Relaxed structures from a DFT study of self-trapped holes (a peroxide at charge +2) in amorphous In-Ga-Zn oxide (In:Ga:Zn = 2:3:1)

They can include metastable forms and reference structures, such as a clean host or a free molecule. Learned potentials proposed many of the starting structures, and made any amorphous part.

A periodic cell (Ga36In24O102Zn12, charge +2), relaxed in r2SCAN:
174
Lattice="12.9819 0 0 0 12.9819 0 0 0 12.9819" pbc="T T T"
O 10.52 10.752 0.016
O 8.587 12.628 0.037
In 10.657 0.118 0.061
O 0.412 9.512 0.199
Ga 8.572 4.855 0.523
O 2.325 12.168 0.535
Ga 2.817 3.147 0.794
O 3.59 8.993 0.773
O 7.072 3.821 0.853
O 7.003 10.784 0.888
Ga 8.834 10.609 0.978
In 1.044 0.75 1.14
O 1.771 4.627 1.1
Ga 0.341 6.056 1.056
O 6.571 7.857 1.055
O 12.871 2.512 1.177
O 11.726 7.146 1.177
In 11.42 9.18 1.206
O 10.116 4.161 1.301
In 6.77 12.852 1.284
O 4.263 4.151 1.355
Ga 3.214 5.809 1.36
O 9.291 8.827 1.392
In 3.889 11.007 1.432
Zn 1.727 8.989 1.586
Ga 4.982 8.264 1.845
O 1.668 7.105 1.92
O 10.38 1.058 1.994
O 2.728 1.772 2.03
Ga 5.835 3.905 2.231
Ga 7.998 7.809 2.235
O 4.874 12.634 2.174
O 8.497 6.009 2.436
Ga 9.859 2.766 2.481
O 4.313 6.718 2.532
O 12.597 5.215 2.637
In 10.659 6.124 2.645
O 9.696 11.161 2.605
Ga 12.779 3.405 2.74
O 5.025 9.766 2.89
O 12.59 9.852 2.915
O 7.924 0.333 3.023
Ga 4.177 1.11 2.992
O 2.442 10.332 3.012
O 5.638 2.253 3.117
O 0.714 12.921 3.103
Ga 9.723 12.854 3.244
O 8.32 3.075 3.499
Ga 0.854 11.122 3.487
O 6.159 5.002 3.652
O 11.203 3.078 3.763
Zn 1.54 6.99 3.852
O 10.741 7.915 3.92
O 7.925 8.682 3.851
Zn 9.435 9.861 4.024
Ga 7.108 1.593 4.091
O 0.945 2.857 4.082
Ga 7.967 4.844 4.13
Ga 1.45 1.119 4.35
O 2.455 5.387 4.413
Ga 3.953 9.758 4.38
O 3.272 0.899 4.594
O 9.791 5.398 4.634
In 4.457 6.176 4.573
Ga 12.109 9.025 4.571
O 5.931 0.18 4.816
O 3.275 8.066 4.775
O 10.506 0.098 4.904
O 0.443 7.907 5.15
Ga 11.043 4.167 5.257
Ga 1.324 4.266 5.265
O 0.547 10.903 5.309
O 10.871 10.185 5.396
Zn 9.937 7.192 5.537
O 6.112 7.284 5.457
Ga 7.15 8.818 5.542
O 5.631 10.059 5.503
O 8.13 10.717 5.721
Ga 6.603 11.717 5.704
Zn 11.971 12.039 5.75
O 12.627 4.923 5.797
O 0.749 0.421 5.924
O 7.695 1.838 5.881
O 7.47 4.653 6.027
O 3.11 10.576 5.973
In 4.605 0.875 6.312
In 9.645 1.326 6.333
In 2.049 8.493 6.417
O 4.67 5.319 6.543
Ga 1.813 11.868 6.47
O 8.574 8.095 6.622
O 10.352 3.253 6.696
O 2.036 3.382 6.699
Ga 6.401 6.003 6.708
Ga 6.913 3.132 6.955
In 9.711 10.733 7.119
O 10.886 7.123 7.271
O 5.757 12.225 7.318
O 2.943 0.304 7.396
O 5.234 2.515 7.375
O 1.814 6.386 7.403
In 4.7 10.235 7.471
In 1.233 1.721 7.626
In 12.701 6.264 7.595
O 9.355 12.777 7.668
In 3.182 4.8 7.848
O 11.676 11.428 7.842
O 12.139 1.524 7.871
O 3.68 8.445 7.978
O 0.706 8.827 8.008
Ga 11.344 3.165 8.308
Ga 9.436 7.715 8.266
O 6.394 9.271 8.282
O 1.413 11.549 8.254
O 6.834 6.426 8.394
O 7.63 3.444 8.666
Ga 0.049 10.408 8.666
O 12.36 4.549 8.808
O 9.508 9.541 8.9
In 10.939 0.185 9.007
In 2.175 7.588 9.214
O 4.098 11.21 9.207
Ga 2.7 12.655 9.246
In 5.389 7.69 9.273
Zn 5.684 12.505 9.285
O 10.184 2.232 9.371
Zn 4.681 2.582 9.425
O 2.889 3.401 9.352
O 1.444 1.096 9.624
O 6.434 3.554 9.605
Zn 7.578 9.895 9.58
O 3.815 6.174 9.658
O 0.26 6.814 9.744
O 9.304 6.641 9.775
O 4.332 0.737 10.043
In 7.677 5.319 9.96
O 7.028 11.664 10.379
O 12.541 10.266 10.483
Ga 1.845 2.583 10.659
Ga 12.851 5.217 10.698
O 10.034 12.208 10.65
Ga 3.674 10.388 10.821
O 7.882 1.49 10.933
O 2.26 8.922 10.899
O 2.381 11.819 10.927
Ga 9.38 2.603 10.95
O 4.995 8.996 10.964
In 10.269 10.036 10.965
O 6.22 6.432 11.057
Ga 8.279 12.732 11.172
O 0.452 3.563 11.262
Ga 4.599 5.429 11.25
O 4.772 3.643 11.382
O 8.064 9.349 11.416
O 11.179 5.005 11.506
Ga 10.21 6.554 11.477
In 0.155 8.22 11.45
O 8.389 4.053 11.552
O 11.034 8.189 11.556
In 6.538 2.773 12.013
Zn 6.386 10.381 12.033
In 3.871 0.281 12.145
Zn 3.618 8.061 12.078
In 0.773 11.285 12.082
O 10.575 1.998 12.17
O 0.579 6.325 12.224
Zn 7.314 7.68 12.218
O 2.531 1.975 12.322
O 4.625 11.26 12.289
Zn 11.927 3.289 12.584
O 3.739 6.287 12.614
O 8.794 6.46 12.647
O 12.664 12.836 12.819
O 5.695 1.084 12.912

A periodic cell (Ga36In24O102Zn12, charge +2), relaxed in HSE06:
174
Lattice="12.9819 0 0 0 12.9819 0 0 0 12.9819" pbc="T T T"
O 10.514 10.734 0.014
O 8.604 12.621 0.036
In 10.656 0.128 0.071
O 0.402 9.522 0.194
Ga 8.575 4.844 0.5
O 2.327 12.181 0.522
Ga 2.804 3.152 0.802
O 7.069 3.828 0.847
O 3.604 9.006 0.771
O 7.008 10.797 0.869
Ga 8.834 10.606 0.976
O 1.773 4.639 1.098
Ga 0.335 6.077 1.065
O 6.574 7.871 1.079
In 1.043 0.729 1.16
O 12.901 2.499 1.172
O 11.729 7.179 1.206
In 11.418 9.199 1.227
O 10.093 4.165 1.309
In 6.766 12.843 1.277
O 4.255 4.148 1.365
Ga 3.217 5.81 1.357
O 9.291 8.835 1.414
In 3.874 11.018 1.436
Zn 1.737 8.988 1.561
O 1.666 7.112 1.926
Ga 4.98 8.273 1.856
O 10.371 1.067 1.99
O 2.724 1.766 2.022
Ga 5.834 3.902 2.227
O 4.869 12.638 2.164
Ga 8.001 7.816 2.255
Ga 9.854 2.775 2.482
O 8.505 6.026 2.459
O 4.3 6.73 2.538
O 12.568 5.203 2.602
In 10.651 6.133 2.643
O 9.673 11.167 2.609
Ga 12.782 3.403 2.727
O 4.998 9.776 2.897
O 12.549 9.881 2.934
O 7.919 0.342 2.997
Ga 4.177 1.115 2.981
O 2.421 10.326 2.996
O 5.637 2.251 3.116
O 0.735 12.916 3.112
Ga 9.714 12.861 3.229
O 8.314 3.075 3.49
Ga 0.848 11.116 3.494
O 6.157 5.002 3.64
O 11.211 3.071 3.749
Zn 1.57 7.01 3.863
O 10.737 7.894 3.942
O 7.918 8.686 3.869
Zn 9.415 9.881 4.045
Ga 7.104 1.583 4.078
O 0.949 2.862 4.074
Ga 7.964 4.84 4.122
Ga 1.464 1.126 4.348
O 2.451 5.39 4.429
Ga 3.951 9.749 4.396
O 3.286 0.916 4.588
O 9.793 5.372 4.637
In 4.454 6.165 4.569
Ga 12.089 9.018 4.572
O 5.953 0.159 4.829
O 3.274 8.064 4.794
O 10.496 0.096 4.889
O 0.458 7.947 5.138
Ga 11.051 4.15 5.247
Ga 1.32 4.263 5.268
O 0.551 10.93 5.314
O 10.863 10.179 5.412
O 6.094 7.266 5.462
O 5.631 10.037 5.521
Zn 9.936 7.157 5.551
Ga 7.146 8.787 5.559
Ga 6.599 11.687 5.718
Zn 11.964 12.034 5.748
O 12.624 4.923 5.791
O 8.127 10.691 5.76
O 0.762 0.439 5.92
O 7.71 1.84 5.854
O 7.447 4.647 6.013
O 3.109 10.575 5.976
In 4.614 0.853 6.302
In 9.638 1.315 6.31
In 2.041 8.493 6.428
O 4.646 5.304 6.533
Ga 1.814 11.873 6.473
O 8.548 8.024 6.636
O 10.391 3.207 6.679
O 1.998 3.399 6.728
Ga 6.376 5.984 6.709
Ga 6.92 3.117 6.934
In 9.72 10.738 7.131
O 10.909 7.138 7.279
O 5.749 12.202 7.319
O 2.954 0.298 7.382
O 5.255 2.482 7.352
O 1.793 6.399 7.417
In 4.692 10.223 7.481
In 1.237 1.706 7.616
In 12.693 6.233 7.61
O 9.368 12.779 7.647
In 3.163 4.824 7.844
O 12.163 1.51 7.923
O 11.669 11.428 7.853
O 3.668 8.447 7.98
O 0.734 8.862 8.026
Ga 11.348 3.144 8.312
Ga 9.451 7.71 8.264
O 6.374 9.263 8.305
O 1.393 11.594 8.256
O 6.757 6.384 8.407
O 7.643 3.427 8.633
Ga 0.054 10.429 8.678
O 12.334 4.546 8.812
O 9.501 9.535 8.888
In 10.923 0.183 9.002
In 2.165 7.609 9.22
O 4.081 11.208 9.206
Ga 2.708 12.667 9.245
In 5.372 7.693 9.284
Zn 5.679 12.491 9.286
O 10.183 2.222 9.373
Zn 4.717 2.587 9.406
O 2.952 3.457 9.367
O 1.502 1.141 9.609
O 6.495 3.531 9.558
Zn 7.579 9.893 9.582
O 3.801 6.209 9.678
O 0.269 6.815 9.749
O 9.276 6.621 9.754
O 4.343 0.738 10.043
In 7.646 5.317 9.961
O 7.033 11.668 10.383
O 12.541 10.274 10.49
Ga 1.901 2.619 10.646
O 10.025 12.189 10.628
Ga 12.854 5.232 10.707
Ga 3.658 10.397 10.824
O 2.252 8.924 10.91
O 2.364 11.824 10.922
O 7.898 1.489 10.966
Ga 9.388 2.603 10.952
O 4.984 9.011 10.963
In 10.261 10.027 10.971
O 6.219 6.444 11.063
O 0.492 3.585 11.242
Ga 4.601 5.438 11.249
Ga 8.288 12.726 11.177
O 4.834 3.663 11.364
Ga 10.199 6.54 11.445
O 8.067 9.35 11.418
O 8.39 4.051 11.542
O 11.184 5.006 11.495
In 0.142 8.228 11.451
O 11.029 8.172 11.495
In 6.548 2.765 12.027
Zn 6.373 10.392 12.023
In 3.877 0.293 12.139
Zn 3.622 8.064 12.078
In 0.767 11.29 12.079
O 10.6 1.988 12.152
O 0.555 6.346 12.234
Zn 7.322 7.678 12.238
O 2.575 2.005 12.306
O 4.606 11.274 12.287
Zn 11.988 3.243 12.541
O 3.742 6.288 12.616
O 8.803 6.452 12.639
O 5.707 1.074 12.909
O 12.654 12.811 12.856

A periodic cell (Ga36In24O102Zn12, charge +1, net moment 1 μB), relaxed in r2SCAN:
174
Lattice="12.9819 0 0 0 12.9819 0 0 0 12.9819" pbc="T T T"
O 10.517 10.746 0.013
O 8.585 12.638 0.037
In 10.662 0.132 0.056
O 0.405 9.507 0.195
Ga 8.58 4.773 0.417
Ga 3.086 3.263 0.548
O 2.309 12.153 0.526
O 7.029 3.843 0.832
O 3.605 9.04 0.767
O 7.002 10.792 0.885
In 1.123 0.879 1.014
O 1.833 4.624 0.971
Ga 0.397 6.025 1.012
Ga 8.831 10.601 0.976
O 12.797 2.521 1.145
O 6.587 7.877 1.061
O 11.774 7.156 1.158
In 11.424 9.181 1.218
O 10.111 4.154 1.276
In 6.77 12.863 1.288
Ga 3.231 5.833 1.431
O 9.3 8.826 1.406
In 3.885 11.05 1.446
Zn 1.75 8.988 1.562
O 2.864 1.845 1.818
O 4.196 4.228 1.762
Ga 5.003 8.316 1.84
O 1.675 7.105 1.922
O 10.385 1.057 1.989
Ga 8.009 7.793 2.242
O 4.89 12.66 2.205
Ga 5.89 3.964 2.288
Ga 9.889 2.771 2.477
O 8.534 6.025 2.493
O 12.626 5.214 2.592
In 10.68 6.13 2.603
O 4.306 6.824 2.582
O 9.693 11.154 2.605
Ga 12.82 3.41 2.704
Ga 4.2 1.214 2.908
O 5.031 9.815 2.897
O 12.58 9.9 2.904
O 7.941 0.342 3.021
O 2.436 10.332 3.003
O 0.802 12.972 3.015
O 5.714 2.271 3.116
Ga 9.731 12.85 3.231
Ga 0.862 11.176 3.429
O 8.361 3.097 3.505
O 11.246 3.083 3.746
O 6.223 5.065 3.698
Zn 1.546 7.021 3.855
O 10.764 7.934 3.904
O 7.918 8.679 3.856
O 0.996 2.874 4.043
Zn 9.44 9.844 4.019
Ga 7.153 1.605 4.108
Ga 8.028 4.873 4.151
Ga 1.493 1.131 4.304
O 2.455 5.42 4.418
Ga 3.953 9.76 4.379
O 3.322 0.995 4.536
O 9.854 5.41 4.642
In 4.463 6.178 4.568
Ga 12.131 9.053 4.556
O 5.988 0.184 4.84
O 3.269 8.079 4.794
O 10.541 0.091 4.878
Ga 11.081 4.161 5.244
O 0.443 7.923 5.159
Ga 1.363 4.264 5.258
O 0.553 10.927 5.257
O 10.875 10.181 5.401
Zn 9.974 7.203 5.533
O 6.077 7.297 5.497
Ga 7.15 8.802 5.55
O 5.636 10.054 5.513
O 8.136 10.695 5.731
Ga 6.617 11.706 5.724
Zn 11.961 12.004 5.738
O 12.663 4.915 5.788
O 0.777 0.427 5.866
O 7.766 1.849 5.889
O 7.505 4.669 6.043
O 3.115 10.572 5.974
In 4.636 0.889 6.282
In 9.709 1.308 6.326
In 2.058 8.475 6.438
Ga 1.823 11.866 6.434
O 4.642 5.282 6.534
O 8.583 8.081 6.619
O 10.369 3.255 6.679
O 2.046 3.385 6.716
Ga 6.37 5.971 6.699
Ga 7.064 3.135 7.032
In 9.707 10.694 7.131
O 10.883 7.114 7.288
O 5.753 12.207 7.326
O 2.963 0.309 7.353
O 5.359 2.479 7.391
O 1.812 6.379 7.419
In 4.707 10.204 7.477
In 1.203 1.7 7.562
In 12.696 6.242 7.588
O 9.364 12.75 7.645
O 12.098 1.49 7.805
O 11.676 11.404 7.84
In 3.183 4.805 7.895
O 3.676 8.419 8.006
O 0.724 8.837 8.022
O 1.401 11.569 8.216
Ga 11.329 3.142 8.303
Ga 9.407 7.672 8.275
O 6.384 9.241 8.305
O 6.76 6.407 8.386
O 7.842 3.485 8.661
Ga 0.059 10.411 8.674
O 12.352 4.524 8.788
O 9.493 9.509 8.906
In 10.931 0.152 9.003
In 2.16 7.572 9.242
O 4.077 11.19 9.196
Ga 2.694 12.65 9.213
Zn 4.698 2.493 9.274
In 5.37 7.656 9.319
Zn 5.68 12.469 9.287
O 10.21 2.182 9.385
O 2.951 3.401 9.414
O 1.421 1.093 9.545
Zn 7.566 9.86 9.601
O 3.775 6.141 9.726
O 0.227 6.81 9.72
O 9.204 6.593 9.765
In 7.562 5.192 9.892
O 4.316 0.715 10.012
O 5.905 3.751 10.119
O 7.018 11.636 10.389
O 12.536 10.268 10.485
Ga 1.807 2.558 10.622
O 10.001 12.192 10.641
Ga 12.835 5.215 10.684
Ga 3.655 10.382 10.821
O 7.789 1.476 10.904
Ga 9.297 2.565 10.908
O 2.251 8.914 10.915
O 2.353 11.814 10.898
O 4.987 8.998 10.973
In 10.241 10.025 10.969
O 6.193 6.387 11.078
O 0.407 3.542 11.213
Ga 8.248 12.734 11.178
Ga 4.575 5.338 11.313
Ga 10.148 6.536 11.427
In 0.12 8.223 11.443
O 8.051 9.317 11.435
O 11.163 5.015 11.49
O 11.001 8.163 11.498
O 8.368 4.029 11.553
In 6.39 2.791 12.008
Zn 6.369 10.357 12.042
In 3.831 0.266 12.121
O 4.375 3.672 12.102
Zn 3.615 8.051 12.092
In 0.766 11.293 12.101
O 10.501 2 12.154
O 0.59 6.332 12.18
Zn 7.291 7.615 12.215
O 2.397 1.86 12.263
O 4.613 11.265 12.273
Zn 11.865 3.296 12.551
O 3.833 6.329 12.702
O 8.804 6.448 12.683
O 12.669 12.869 12.797
O 5.659 1.058 12.897

A periodic cell (Ga36In24O102Zn12), relaxed in r2SCAN:
174
Lattice="12.9819 0 0 0 12.9819 0 0 0 12.9819" pbc="T T T"
O 10.52 10.766 0.002
O 8.572 12.673 0.005
O 0.408 9.525 0.179
Ga 8.592 4.741 0.334
O 2.286 12.143 0.523
Ga 3.077 3.264 0.606
O 3.636 9.05 0.728
O 7.017 3.878 0.818
O 7.013 10.816 0.88
In 1.11 0.886 0.991
O 1.83 4.637 0.989
Ga 0.405 6.04 1.004
O 6.613 7.909 1.047
Ga 8.839 10.607 0.958
O 12.782 2.535 1.109
O 11.793 7.189 1.154
In 11.431 9.21 1.218
O 10.104 4.192 1.27
In 6.788 12.886 1.299
Ga 3.26 5.839 1.394
O 9.312 8.837 1.393
In 3.891 11.07 1.43
Zn 1.781 9.004 1.515
O 2.872 1.823 1.831
Ga 5.027 8.346 1.817
O 4.168 4.239 1.867
O 1.696 7.127 1.89
O 10.388 1.08 1.956
Ga 8.02 7.819 2.247
O 4.904 12.668 2.214
Ga 5.896 3.982 2.287
Ga 9.901 2.794 2.456
O 8.539 6.068 2.547
O 4.321 6.854 2.546
O 12.621 5.232 2.574
In 10.673 6.15 2.575
O 9.701 11.164 2.587
Ga 12.837 3.429 2.667
Ga 4.239 1.232 2.924
O 5.045 9.84 2.884
O 12.582 9.938 2.898
O 0.838 0.01 3.007
O 7.966 0.354 3.035
O 2.451 10.335 2.98
O 5.767 2.272 3.094
Ga 9.761 12.864 3.199
Ga 0.887 11.192 3.417
O 8.384 3.12 3.495
O 11.268 3.093 3.717
O 6.237 5.074 3.7
Zn 1.564 7.058 3.822
O 10.774 7.946 3.891
O 7.917 8.726 3.85
O 1.015 2.899 4.016
Zn 9.425 9.904 4.041
Ga 7.203 1.637 4.133
Ga 8.046 4.892 4.159
Ga 1.548 1.164 4.279
O 2.456 5.455 4.389
Ga 3.982 9.778 4.374
In 4.47 6.18 4.524
Ga 12.136 9.061 4.532
O 3.375 1.06 4.561
O 9.883 5.424 4.642
O 10.619 0.084 4.825
O 3.295 8.098 4.779
O 6.019 0.234 4.868
O 0.468 7.955 5.132
Ga 11.117 4.178 5.214
Ga 1.387 4.287 5.235
O 0.602 10.945 5.248
O 10.899 10.19 5.397
Zn 9.994 7.214 5.523
O 6.094 7.277 5.477
Ga 7.151 8.789 5.545
O 5.673 10.066 5.517
O 8.176 10.749 5.707
Ga 6.644 11.734 5.728
Zn 12.003 11.991 5.723
O 0.845 0.448 5.84
O 12.692 4.942 5.765
O 7.872 1.847 5.899
O 7.529 4.646 6.037
O 3.162 10.6 5.959
In 4.714 0.973 6.337
In 9.824 1.294 6.287
In 2.083 8.481 6.426
Ga 1.879 11.899 6.413
O 4.607 5.263 6.484
O 10.416 3.261 6.637
O 8.616 8.134 6.602
O 2.07 3.409 6.696
Ga 6.343 5.907 6.655
In 9.727 10.699 7.125
Ga 7.324 3.126 7.164
O 10.896 7.133 7.284
O 5.785 12.22 7.335
O 3.014 0.355 7.357
O 1.817 6.399 7.402
In 1.223 1.724 7.541
O 5.557 2.484 7.492
In 4.736 10.223 7.487
In 12.705 6.244 7.58
O 9.428 12.759 7.628
O 12.108 1.485 7.698
O 11.719 11.398 7.823
In 3.185 4.829 7.903
O 3.692 8.442 7.995
O 0.756 8.851 8.014
O 1.442 11.591 8.191
Ga 11.337 3.139 8.269
O 6.733 6.389 8.327
Ga 9.413 7.69 8.266
O 6.406 9.24 8.303
O 8.227 3.533 8.676
Ga 0.107 10.427 8.664
O 12.373 4.517 8.762
O 9.506 9.531 8.9
In 11.002 0.131 8.987
In 2.179 7.583 9.236
O 4.096 11.22 9.2
Ga 2.715 12.682 9.207
Zn 4.751 2.568 9.309
In 5.396 7.649 9.319
Zn 5.692 12.514 9.295
O 2.94 3.396 9.407
O 1.405 1.103 9.526
O 10.413 2.117 9.464
Zn 7.574 9.869 9.607
O 3.77 6.146 9.7
O 0.239 6.814 9.707
In 7.54 5.146 9.806
O 9.162 6.64 9.756
O 4.327 0.762 10.016
O 5.767 3.949 10.236
O 7.02 11.645 10.382
O 12.56 10.289 10.468
Ga 1.799 2.557 10.627
O 10.002 12.211 10.629
Ga 9.214 2.601 10.739
Ga 12.832 5.219 10.671
O 7.717 1.489 10.799
Ga 3.657 10.399 10.821
O 2.272 8.909 10.92
O 2.355 11.829 10.884
O 6.221 6.455 11.033
O 4.999 9.035 10.958
In 10.241 10.044 10.965
Ga 8.241 12.772 11.149
O 0.386 3.54 11.204
Ga 4.627 5.238 11.253
O 11.149 5.039 11.447
Ga 10.131 6.559 11.39
In 0.13 8.229 11.435
O 8.072 9.346 11.442
O 8.327 4.03 11.527
O 11.012 8.178 11.466
In 6.345 2.82 12.005
Zn 6.375 10.38 12.037
In 3.836 0.299 12.119
Zn 3.683 8.016 12.063
In 0.76 11.316 12.085
O 10.342 2.075 12.15
O 4.303 3.617 12.21
O 0.587 6.333 12.169
Zn 7.312 7.611 12.192
O 2.343 1.823 12.268
O 4.613 11.297 12.272
Zn 11.802 3.279 12.491
O 3.879 6.281 12.652
O 8.83 6.452 12.692
O 12.646 12.899 12.755
O 5.681 1.056 12.891
In 10.638 0.198 12.975

A periodic cell (Ga36In24O102Zn12, charge +1, net moment 1 μB), relaxed in HSE06:
174
Lattice="12.9819 0 0 0 12.9819 0 0 0 12.9819" pbc="T T T"
O 10.512 10.729 0.009
O 8.61 12.633 0.033
In 10.67 0.146 0.071
O 0.398 9.518 0.191
Ga 8.588 4.735 0.354
Ga 3.092 3.279 0.54
O 2.316 12.162 0.514
O 7.024 3.843 0.799
O 3.612 9.056 0.778
O 7.011 10.812 0.866
In 1.14 0.876 1.013
O 1.838 4.638 0.97
Ga 0.392 6.047 1.023
Ga 8.834 10.606 0.979
O 12.819 2.511 1.137
O 6.586 7.893 1.087
O 11.774 7.19 1.19
In 11.422 9.201 1.235
O 10.076 4.163 1.286
In 6.767 12.865 1.269
Ga 3.23 5.837 1.442
O 9.3 8.839 1.429
In 3.872 11.06 1.455
Zn 1.752 8.991 1.551
O 2.87 1.855 1.803
O 4.205 4.238 1.753
O 1.672 7.113 1.935
Ga 4.997 8.325 1.855
O 10.373 1.072 1.985
O 4.889 12.669 2.182
Ga 5.897 3.964 2.271
Ga 8.007 7.814 2.269
Ga 9.88 2.786 2.482
O 12.593 5.204 2.556
O 8.545 6.067 2.558
In 10.67 6.146 2.605
O 4.294 6.836 2.597
O 9.677 11.166 2.609
Ga 12.819 3.409 2.689
Ga 4.201 1.221 2.89
O 5.004 9.826 2.908
O 12.548 9.931 2.918
O 7.933 0.356 2.991
O 2.418 10.333 2.994
O 0.826 12.979 3.011
O 5.713 2.272 3.104
Ga 9.718 12.863 3.216
Ga 0.855 11.184 3.429
O 8.354 3.102 3.502
O 11.252 3.08 3.732
O 6.222 5.055 3.686
Zn 1.583 7.044 3.872
O 10.762 7.93 3.93
O 7.903 8.713 3.87
O 0.998 2.882 4.033
Zn 9.437 9.855 4.03
Ga 7.145 1.601 4.091
Ga 8.027 4.88 4.147
Ga 1.504 1.142 4.299
O 2.458 5.423 4.435
Ga 3.948 9.753 4.398
O 3.333 1.007 4.522
In 4.469 6.164 4.567
Ga 12.121 9.059 4.559
O 9.862 5.385 4.658
O 6.009 0.164 4.849
O 3.272 8.077 4.819
O 10.521 0.1 4.867
O 0.461 7.966 5.149
Ga 11.094 4.143 5.238
Ga 1.361 4.262 5.258
O 0.549 10.962 5.254
O 10.87 10.185 5.415
Zn 9.98 7.172 5.549
O 6.073 7.286 5.492
O 5.63 10.036 5.531
Ga 7.152 8.785 5.566
Ga 6.611 11.678 5.74
Zn 11.947 12.01 5.731
O 12.664 4.913 5.788
O 8.126 10.667 5.785
O 0.793 0.45 5.862
O 7.761 1.861 5.866
O 7.483 4.671 6.039
O 3.108 10.569 5.98
In 4.637 0.861 6.264
In 9.68 1.302 6.308
Ga 1.819 11.872 6.436
O 4.631 5.28 6.535
In 2.053 8.472 6.452
O 8.562 8.01 6.63
O 10.412 3.204 6.664
O 2.021 3.399 6.733
Ga 6.358 5.975 6.704
Ga 7.031 3.134 6.999
In 9.719 10.698 7.145
O 2.973 0.298 7.338
O 10.909 7.13 7.299
O 5.743 12.189 7.326
O 5.35 2.453 7.356
O 1.795 6.385 7.436
In 4.698 10.189 7.485
In 1.221 1.691 7.559
In 12.691 6.212 7.607
O 9.379 12.752 7.624
O 12.141 1.479 7.869
In 3.17 4.823 7.889
O 11.669 11.401 7.854
O 3.664 8.416 8.011
O 0.749 8.864 8.039
O 1.383 11.603 8.216
Ga 11.341 3.118 8.306
Ga 9.424 7.666 8.274
O 6.359 9.226 8.327
O 6.699 6.378 8.405
O 7.822 3.483 8.632
Ga 0.065 10.427 8.686
O 12.318 4.526 8.798
O 9.486 9.502 8.895
In 10.921 0.149 8.993
In 2.152 7.587 9.249
O 4.062 11.182 9.193
Ga 2.701 12.652 9.212
Zn 4.708 2.487 9.25
In 5.349 7.653 9.334
Zn 5.676 12.45 9.289
O 10.192 2.169 9.364
O 2.989 3.434 9.409
O 1.478 1.124 9.534
Zn 7.564 9.851 9.601
O 3.758 6.165 9.749
O 9.187 6.573 9.746
O 0.238 6.81 9.728
In 7.54 5.188 9.89
O 4.324 0.707 10.01
O 5.976 3.689 10.085
O 7.025 11.633 10.391
O 12.54 10.27 10.492
Ga 1.855 2.58 10.612
O 9.997 12.166 10.612
Ga 12.84 5.231 10.698
Ga 3.644 10.385 10.821
O 7.81 1.463 10.932
Ga 9.31 2.545 10.903
O 2.243 8.915 10.921
O 2.34 11.81 10.893
O 4.975 9.001 10.974
In 10.232 10.014 10.974
O 6.183 6.369 11.091
O 0.45 3.565 11.192
Ga 8.264 12.72 11.178
Ga 4.551 5.363 11.337
Ga 10.139 6.522 11.404
O 10.995 8.149 11.447
In 0.106 8.233 11.445
O 8.046 9.306 11.433
O 8.393 4.021 11.521
O 11.175 5.019 11.492
In 6.374 2.784 11.985
Zn 6.362 10.364 12.035
In 3.834 0.265 12.113
O 10.54 1.984 12.123
O 4.37 3.688 12.085
Zn 3.608 8.069 12.102
In 0.763 11.297 12.101
O 0.568 6.356 12.195
Zn 7.289 7.602 12.237
O 2.418 1.866 12.253
O 4.598 11.269 12.268
Zn 11.924 3.26 12.51
O 3.824 6.35 12.722
O 8.807 6.429 12.673
O 12.666 12.847 12.833
O 5.663 1.055 12.881
